Relaxed surfaces of TaN4Si2 (P63/mmc)

Miller indices refer to the conventional cell with roughly a = 3.0 Å, c = 20.0 Å. A slab's termination, or an adsorbate's site, needn't be the most stable one. Unless it was free, the lattice is the bulk crystal's, which may come from another functional.

A (0001) slab (32 N, 16 Si and 8 Ta atoms), relaxed in RPBE:
56
Lattice="2.9493 0 0 0 10.222 0 0 0 31.9585" pbc="T T F"
N 1.475 0.775 6.528
N 0 3.332 6.529
N 1.475 5.886 6.528
N 0 8.443 6.529
Si 0 1.628 7.035
Si 1.475 4.183 7.04
Si 0 6.739 7.035
Si 1.475 9.294 7.04
N 0 1.628 8.791
N 1.475 4.184 8.797
N 0 6.739 8.791
N 1.475 9.295 8.797
Ta 1.475 2.487 10.067
Ta 0 5.048 10.067
Ta 1.475 7.598 10.067
Ta 0 10.159 10.067
N 0 1.628 11.343
N 1.475 4.184 11.337
N 0 6.739 11.343
N 1.475 9.295 11.337
Si 0 1.628 13.098
Si 1.475 4.183 13.094
Si 0 6.739 13.098
Si 1.475 9.294 13.094
N 1.475 0.776 13.605
N 0 3.332 13.605
N 1.475 5.887 13.605
N 0 8.443 13.605
N 0 1.78 18.353
N 1.475 4.334 18.353
N 0 6.891 18.353
N 1.475 9.445 18.353
Si 1.475 0.927 18.86
Si 0 3.483 18.864
Si 1.475 6.038 18.86
Si 0 8.594 18.864
N 1.475 0.927 20.616
N 0 3.482 20.621
N 1.475 6.038 20.616
N 0 8.593 20.621
Ta 0 0.068 21.892
Ta 1.475 2.618 21.892
Ta 0 5.179 21.892
Ta 1.475 7.729 21.892
N 1.475 0.927 23.167
N 0 3.482 23.162
N 1.475 6.038 23.167
N 0 8.593 23.162
Si 1.475 0.927 24.923
Si 0 3.484 24.919
Si 1.475 6.038 24.923
Si 0 8.595 24.919
N 0 1.78 25.43
N 1.475 4.335 25.43
N 0 6.891 25.43
N 1.475 9.445 25.43

A (0001) slab with O added as an adsorbate (64 N, 1 O, 32 Si and 16 Ta atoms, net moment 2.3 μB), relaxed in RPBE with the first 88 atoms held:
113
Lattice="5.8985 0 0 0 10.222 0 0 0 31.9585" pbc="T T F"
N 1.475 0.775 5.278
N 4.424 0.775 5.278
N 0 3.332 5.279
N 2.949 3.332 5.279
N 1.475 5.886 5.278
N 4.424 5.886 5.278
N 0 8.443 5.279
N 2.949 8.443 5.279
Si 0 1.628 5.785
Si 2.949 1.628 5.785
Si 1.475 4.183 5.79
Si 4.424 4.183 5.79
Si 0 6.739 5.785
Si 2.949 6.739 5.785
Si 1.475 9.294 5.79
Si 4.424 9.294 5.79
N 0 1.628 7.541
N 2.949 1.628 7.541
N 1.475 4.184 7.547
N 4.424 4.184 7.547
N 0 6.739 7.541
N 2.949 6.739 7.541
N 1.475 9.295 7.547
N 4.424 9.295 7.547
Ta 1.475 2.487 8.817
Ta 4.424 2.487 8.817
Ta 0 5.048 8.817
Ta 2.949 5.048 8.817
Ta 1.475 7.598 8.817
Ta 4.424 7.598 8.817
Ta 0 10.159 8.817
Ta 2.949 10.159 8.817
N 0 1.628 10.093
N 2.949 1.628 10.093
N 1.475 4.184 10.087
N 4.424 4.184 10.087
N 0 6.739 10.093
N 2.949 6.739 10.093
N 1.475 9.295 10.087
N 4.424 9.295 10.087
Si 0 1.628 11.848
Si 2.949 1.628 11.848
Si 1.475 4.183 11.844
Si 4.424 4.183 11.844
Si 0 6.739 11.848
Si 2.949 6.739 11.848
Si 1.475 9.294 11.844
Si 4.424 9.294 11.844
N 1.475 0.776 12.355
N 4.424 0.776 12.355
N 0 3.332 12.355
N 2.949 3.332 12.355
N 1.475 5.887 12.355
N 4.424 5.887 12.355
N 0 8.443 12.355
N 2.949 8.443 12.355
N 0 1.78 17.103
N 2.949 1.78 17.103
N 1.475 4.334 17.103
N 4.424 4.334 17.103
N 0 6.891 17.103
N 2.949 6.891 17.103
N 1.475 9.445 17.103
N 4.424 9.445 17.103
Si 1.475 0.927 17.61
Si 4.424 0.927 17.61
Si 0 3.483 17.614
Si 2.949 3.483 17.614
Si 1.475 6.038 17.61
Si 4.424 6.038 17.61
Si 0 8.594 17.614
Si 2.949 8.594 17.614
N 1.475 0.927 19.366
N 4.424 0.927 19.366
N 0 3.482 19.371
N 2.949 3.482 19.371
N 1.475 6.038 19.366
N 4.424 6.038 19.366
N 0 8.593 19.371
N 2.949 8.593 19.371
Ta 0 0.068 20.642
Ta 2.949 0.068 20.642
Ta 1.475 2.618 20.642
Ta 4.424 2.618 20.642
Ta 0 5.179 20.642
Ta 2.949 5.179 20.642
Ta 1.475 7.729 20.642
Ta 4.424 7.729 20.642
N 5.895 8.628 21.734
N 1.49 0.932 21.907
N 4.408 0.932 21.908
N 0 3.475 21.906
N 2.95 3.487 21.9
N 1.468 6.045 21.914
N 4.429 6.044 21.913
N 2.948 8.623 21.906
Si 1.47 0.908 23.688
Si 4.429 0.906 23.69
Si 0 3.487 23.679
Si 2.949 3.489 23.668
Si 1.456 6.071 23.696
Si 4.44 6.071 23.694
Si 2.951 8.609 23.695
N 2.949 1.785 24.15
N 0 1.779 24.163
N 1.475 4.344 24.156
N 4.423 4.344 24.156
N 2.949 6.902 24.164
N 5.897 6.893 24.223
N 4.416 9.448 24.202
N 1.484 9.45 24.197
Si 0.003 8.614 24.857
O 0.037 8.699 26.439

A (0001) slab with O added as an adsorbate (64 N, 1 O, 32 Si and 16 Ta atoms), relaxed in RPBE with the first 88 atoms held:
113
Lattice="5.8985 0 0 0 10.222 0 0 0 31.9585" pbc="T T F"
N 1.475 0.775 5.278
N 4.424 0.775 5.278
N 0 3.332 5.279
N 2.949 3.332 5.279
N 1.475 5.886 5.278
N 4.424 5.886 5.278
N 0 8.443 5.279
N 2.949 8.443 5.279
Si 0 1.628 5.785
Si 2.949 1.628 5.785
Si 1.475 4.183 5.79
Si 4.424 4.183 5.79
Si 0 6.739 5.785
Si 2.949 6.739 5.785
Si 1.475 9.294 5.79
Si 4.424 9.294 5.79
N 0 1.628 7.541
N 2.949 1.628 7.541
N 1.475 4.184 7.547
N 4.424 4.184 7.547
N 0 6.739 7.541
N 2.949 6.739 7.541
N 1.475 9.295 7.547
N 4.424 9.295 7.547
Ta 1.475 2.487 8.817
Ta 4.424 2.487 8.817
Ta 0 5.048 8.817
Ta 2.949 5.048 8.817
Ta 1.475 7.598 8.817
Ta 4.424 7.598 8.817
Ta 0 10.159 8.817
Ta 2.949 10.159 8.817
N 0 1.628 10.093
N 2.949 1.628 10.093
N 1.475 4.184 10.087
N 4.424 4.184 10.087
N 0 6.739 10.093
N 2.949 6.739 10.093
N 1.475 9.295 10.087
N 4.424 9.295 10.087
Si 0 1.628 11.848
Si 2.949 1.628 11.848
Si 1.475 4.183 11.844
Si 4.424 4.183 11.844
Si 0 6.739 11.848
Si 2.949 6.739 11.848
Si 1.475 9.294 11.844
Si 4.424 9.294 11.844
N 1.475 0.776 12.355
N 4.424 0.776 12.355
N 0 3.332 12.355
N 2.949 3.332 12.355
N 1.475 5.887 12.355
N 4.424 5.887 12.355
N 0 8.443 12.355
N 2.949 8.443 12.355
N 0 1.78 17.103
N 2.949 1.78 17.103
N 1.475 4.334 17.103
N 4.424 4.334 17.103
N 0 6.891 17.103
N 2.949 6.891 17.103
N 1.475 9.445 17.103
N 4.424 9.445 17.103
Si 1.475 0.927 17.61
Si 4.424 0.927 17.61
Si 0 3.483 17.614
Si 2.949 3.483 17.614
Si 1.475 6.038 17.61
Si 4.424 6.038 17.61
Si 0 8.594 17.614
Si 2.949 8.594 17.614
N 1.475 0.927 19.366
N 4.424 0.927 19.366
N 0 3.482 19.371
N 2.949 3.482 19.371
N 1.475 6.038 19.366
N 4.424 6.038 19.366
N 0 8.593 19.371
N 2.949 8.593 19.371
Ta 0 0.068 20.642
Ta 2.949 0.068 20.642
Ta 1.475 2.618 20.642
Ta 4.424 2.618 20.642
Ta 0 5.179 20.642
Ta 2.949 5.179 20.642
Ta 1.475 7.729 20.642
Ta 4.424 7.729 20.642
N 1.475 0.928 21.919
N 4.424 0.923 21.915
N 0.001 3.475 21.908
N 2.948 3.474 21.907
N 4.424 6.03 21.91
N 2.951 8.605 21.899
N 5.897 8.605 21.899
N 1.475 6.039 21.968
Si 3.015 3.416 23.632
Si 5.832 3.416 23.633
Si 1.475 0.912 23.669
Si 4.424 0.893 23.666
Si 4.424 6.06 23.662
Si 2.956 8.605 23.653
Si 5.892 8.605 23.653
Si 1.475 6.075 23.844
N 1.475 4.209 24.089
N 2.963 1.747 24.18
N 5.885 1.747 24.181
N 4.423 4.328 24.174
N 2.989 6.938 24.16
N 5.86 6.937 24.159
N 1.475 9.442 24.169
N 4.424 9.444 24.174
O 1.477 5.079 25.309

A (0001) slab (64 N, 32 Si and 16 Ta atoms), relaxed in RPBE with the first 88 atoms held:
112
Lattice="5.8985 0 0 0 10.222 0 0 0 31.9585" pbc="T T F"
N 1.475 0.775 5.278
N 4.424 0.775 5.278
N 0 3.332 5.279
N 2.949 3.332 5.279
N 1.475 5.886 5.278
N 4.424 5.886 5.278
N 0 8.443 5.279
N 2.949 8.443 5.279
Si 0 1.628 5.785
Si 2.949 1.628 5.785
Si 1.475 4.183 5.79
Si 4.424 4.183 5.79
Si 0 6.739 5.785
Si 2.949 6.739 5.785
Si 1.475 9.294 5.79
Si 4.424 9.294 5.79
N 0 1.628 7.541
N 2.949 1.628 7.541
N 1.475 4.184 7.547
N 4.424 4.184 7.547
N 0 6.739 7.541
N 2.949 6.739 7.541
N 1.475 9.295 7.547
N 4.424 9.295 7.547
Ta 1.475 2.487 8.817
Ta 4.424 2.487 8.817
Ta 0 5.048 8.817
Ta 2.949 5.048 8.817
Ta 1.475 7.598 8.817
Ta 4.424 7.598 8.817
Ta 0 10.159 8.817
Ta 2.949 10.159 8.817
N 0 1.628 10.093
N 2.949 1.628 10.093
N 1.475 4.184 10.087
N 4.424 4.184 10.087
N 0 6.739 10.093
N 2.949 6.739 10.093
N 1.475 9.295 10.087
N 4.424 9.295 10.087
Si 0 1.628 11.848
Si 2.949 1.628 11.848
Si 1.475 4.183 11.844
Si 4.424 4.183 11.844
Si 0 6.739 11.848
Si 2.949 6.739 11.848
Si 1.475 9.294 11.844
Si 4.424 9.294 11.844
N 1.475 0.776 12.355
N 4.424 0.776 12.355
N 0 3.332 12.355
N 2.949 3.332 12.355
N 1.475 5.887 12.355
N 4.424 5.887 12.355
N 0 8.443 12.355
N 2.949 8.443 12.355
N 0 1.78 17.103
N 2.949 1.78 17.103
N 1.475 4.334 17.103
N 4.424 4.334 17.103
N 0 6.891 17.103
N 2.949 6.891 17.103
N 1.475 9.445 17.103
N 4.424 9.445 17.103
Si 1.475 0.927 17.61
Si 4.424 0.927 17.61
Si 0 3.483 17.614
Si 2.949 3.483 17.614
Si 1.475 6.038 17.61
Si 4.424 6.038 17.61
Si 0 8.594 17.614
Si 2.949 8.594 17.614
N 1.475 0.927 19.366
N 4.424 0.927 19.366
N 0 3.482 19.371
N 2.949 3.482 19.371
N 1.475 6.038 19.366
N 4.424 6.038 19.366
N 0 8.593 19.371
N 2.949 8.593 19.371
Ta 0 0.068 20.642
Ta 2.949 0.068 20.642
Ta 1.475 2.618 20.642
Ta 4.424 2.618 20.642
Ta 0 5.179 20.642
Ta 2.949 5.179 20.642
Ta 1.475 7.729 20.642
Ta 4.424 7.729 20.642
N 1.475 0.926 21.918
N 4.424 0.926 21.918
N 0 3.483 21.912
N 2.949 3.483 21.912
N 1.475 6.037 21.918
N 4.424 6.037 21.918
N 0 8.594 21.913
N 2.949 8.593 21.912
Si 1.475 0.927 23.673
Si 4.424 0.927 23.673
Si 0 3.483 23.669
Si 2.949 3.483 23.669
Si 1.475 6.037 23.673
Si 4.424 6.037 23.673
Si 0 8.594 23.669
Si 2.949 8.594 23.669
N 0 1.779 24.18
N 2.949 1.779 24.18
N 1.475 4.334 24.18
N 4.424 4.334 24.18
N 0 6.89 24.18
N 2.949 6.89 24.18
N 1.475 9.445 24.18
N 4.424 9.445 24.18
